Relaxed structures: Y3ScO6

In Y3ScO6, one Sc atom in 4 (site 1 of 2) was replaced by Al, Ni or Ga. All runs used one cell of 40 atoms, in which the atoms and the lattice relaxed.

Al substituting for Sc (site 1 of 2) in Y3ScO6 (R-3), 1 in 4, relaxed in r2SCAN:
{"group": "R-3", "cell": {"a": 9.422, "c": 21.573}, "sites": [["Al", "3a", 0, 0, 0], ["O", "18f", 0.0264, 0.1783, 0.0543], ["O", "18f", 0.0287, 0.2114, 0.7988], ["O", "18f", 0.0287, 0.2086, 0.2983], ["O", "18f", 0.0291, 0.1871, 0.5605], ["Sc", "3b", 0, 0, 0.5], ["Sc", "6c", 0, 0, 0.2491], ["Y", "18f", 0.0396, 0.2678, 0.3974], ["Y", "18f", 0.0417, 0.265, 0.8999]]}

Al substituting for Sc (site 1 of 2) in Y3ScO6 (R-3), 1 in 4, relaxed in PBEsol:
{"group": "R-3", "cell": {"a": 9.37, "c": 21.463}, "sites": [["Al", "3a", 0, 0, 0], ["O", "18f", 0.0267, 0.179, 0.0546], ["O", "18f", 0.0289, 0.2119, 0.7987], ["O", "18f", 0.0289, 0.2091, 0.2981], ["O", "18f", 0.0291, 0.1872, 0.5606], ["Sc", "3b", 0, 0, 0.5], ["Sc", "6c", 0, 0, 0.2491], ["Y", "18f", 0.0397, 0.2677, 0.3974], ["Y", "18f", 0.0417, 0.2653, 0.8998]]}

Al substituting for Sc (site 1 of 2) in Y3ScO6 (R-3), 1 in 4, relaxed in r2SCAN+rVV10:
{"group": "R-3", "cell": {"a": 9.403, "c": 21.5}, "sites": [["Al", "3a", 0, 0, 0], ["O", "18f", 0.0266, 0.1785, 0.0542], ["O", "18f", 0.0284, 0.2112, 0.7989], ["O", "18f", 0.0285, 0.2083, 0.2983], ["O", "18f", 0.029, 0.1873, 0.5605], ["Sc", "3b", 0, 0, 0.5], ["Sc", "6c", 0, 0, 0.2491], ["Y", "18f", 0.0396, 0.2678, 0.3975], ["Y", "18f", 0.0417, 0.2651, 0.9]]}

Al substituting for Sc (site 1 of 2) in Y3ScO6 (R-3), 1 in 4, relaxed in HSE06:
{"group": "R-3", "cell": {"a": 9.4, "c": 21.555}, "sites": [["Al", "3a", 0, 0, 0], ["O", "18f", 0.0264, 0.1783, 0.0545], ["O", "18f", 0.0291, 0.2118, 0.7987], ["O", "18f", 0.0291, 0.209, 0.2982], ["O", "18f", 0.0291, 0.187, 0.5607], ["Sc", "3b", 0, 0, 0.5], ["Sc", "6c", 0, 0, 0.2492], ["Y", "18f", 0.0397, 0.2677, 0.3973], ["Y", "18f", 0.0416, 0.2649, 0.8998]]}

Ni substituting for Sc (site 1 of 2) in Y3ScO6 (R-3), 1 in 4, spin-polarized, relaxed in r2SCAN:
{"group": "R-3", "cell": {"a": 9.463, "c": 21.517}, "sites": [["Ni", "3a", 0, 0, 0], ["O", "18f", 0.0274, 0.1834, 0.0566], ["O", "18f", 0.0288, 0.2088, 0.2984], ["O", "18f", 0.0288, 0.2106, 0.7989], ["O", "18f", 0.0289, 0.187, 0.5603], ["Sc", "3b", 0, 0, 0.5], ["Sc", "6c", 0, 0, 0.2491], ["Y", "18f", 0.0416, 0.2678, 0.3981], ["Y", "18f", 0.0418, 0.2654, 0.9001]]}

Ni substituting for Sc (site 1 of 2) in Y3ScO6 (R-3), 1 in 4, spin-polarized, relaxed in PBEsol (doubtful):
{"group": "R-3", "cell": {"a": 9.406, "c": 21.319}, "sites": [["Ni", "3a", 0, 0, 0], ["O", "18f", 0.0273, 0.1822, 0.0556], ["O", "18f", 0.0293, 0.1874, 0.5605], ["O", "18f", 0.0294, 0.2118, 0.7989], ["O", "18f", 0.0295, 0.2091, 0.2982], ["Sc", "3b", 0, 0, 0.5], ["Sc", "6c", 0, 0, 0.2487], ["Y", "18f", 0.0413, 0.2679, 0.3981], ["Y", "18f", 0.042, 0.265, 0.9007]]}

Ni substituting for Sc (site 1 of 2) in Y3ScO6 (R-3), 1 in 4, spin-polarized, relaxed in r2SCAN+rVV10:
{"group": "R-3", "cell": {"a": 9.446, "c": 21.429}, "sites": [["Ni", "3a", 0, 0, 0], ["O", "18f", 0.0275, 0.1837, 0.0563], ["O", "18f", 0.0286, 0.2085, 0.2985], ["O", "18f", 0.0287, 0.2104, 0.7991], ["O", "18f", 0.0289, 0.1872, 0.5602], ["Sc", "3b", 0, 0, 0.5], ["Sc", "6c", 0, 0, 0.249], ["Y", "18f", 0.0416, 0.2679, 0.3983], ["Y", "18f", 0.0419, 0.2655, 0.9003]]}

Ga substituting for Sc (site 1 of 2) in Y3ScO6 (R-3), 1 in 4, relaxed in r2SCAN:
{"group": "R-3", "cell": {"a": 9.443, "c": 21.636}, "sites": [["Ga", "3a", 0, 0, 0], ["O", "18f", 0.0271, 0.182, 0.0565], ["O", "18f", 0.0285, 0.2108, 0.7987], ["O", "18f", 0.0286, 0.2088, 0.2983], ["O", "18f", 0.0288, 0.1867, 0.5604], ["Sc", "3b", 0, 0, 0.5], ["Sc", "6c", 0, 0, 0.2493], ["Y", "18f", 0.0406, 0.2675, 0.3975], ["Y", "18f", 0.0417, 0.2659, 0.8993]]}

Ga substituting for Sc (site 1 of 2) in Y3ScO6 (R-3), 1 in 4, relaxed in PBEsol:
{"group": "R-3", "cell": {"a": 9.391, "c": 21.527}, "sites": [["Ga", "3a", 0, 0, 0], ["O", "18f", 0.0273, 0.1827, 0.0569], ["O", "18f", 0.0287, 0.2113, 0.7986], ["O", "18f", 0.0288, 0.2093, 0.2982], ["O", "18f", 0.0288, 0.1868, 0.5604], ["Sc", "3b", 0, 0, 0.5], ["Sc", "6c", 0, 0, 0.2493], ["Y", "18f", 0.0408, 0.2675, 0.3975], ["Y", "18f", 0.0417, 0.2661, 0.8991]]}

Ga substituting for Sc (site 1 of 2) in Y3ScO6 (R-3), 1 in 4, relaxed in r2SCAN+rVV10:
{"group": "R-3", "cell": {"a": 9.425, "c": 21.557}, "sites": [["Ga", "3a", 0, 0, 0], ["O", "18f", 0.0272, 0.1822, 0.0564], ["O", "18f", 0.0283, 0.2106, 0.7988], ["O", "18f", 0.0284, 0.2085, 0.2984], ["O", "18f", 0.0288, 0.1869, 0.5603], ["Sc", "3b", 0, 0, 0.5], ["Sc", "6c", 0, 0, 0.2493], ["Y", "18f", 0.0407, 0.2676, 0.3977], ["Y", "18f", 0.0417, 0.2659, 0.8994]]}

Ga substituting for Sc (site 1 of 2) in Y3ScO6 (R-3), 1 in 4, relaxed in HSE06:
{"group": "R-3", "cell": {"a": 9.419, "c": 21.634}, "sites": [["Ga", "3a", 0, 0, 0], ["O", "18f", 0.027, 0.1819, 0.0568], ["O", "18f", 0.0287, 0.1866, 0.5605], ["O", "18f", 0.0289, 0.2111, 0.7986], ["O", "18f", 0.0289, 0.2092, 0.2982], ["Sc", "3b", 0, 0, 0.5], ["Sc", "6c", 0, 0, 0.2494], ["Y", "18f", 0.0406, 0.2675, 0.3973], ["Y", "18f", 0.0416, 0.2658, 0.8991]]}
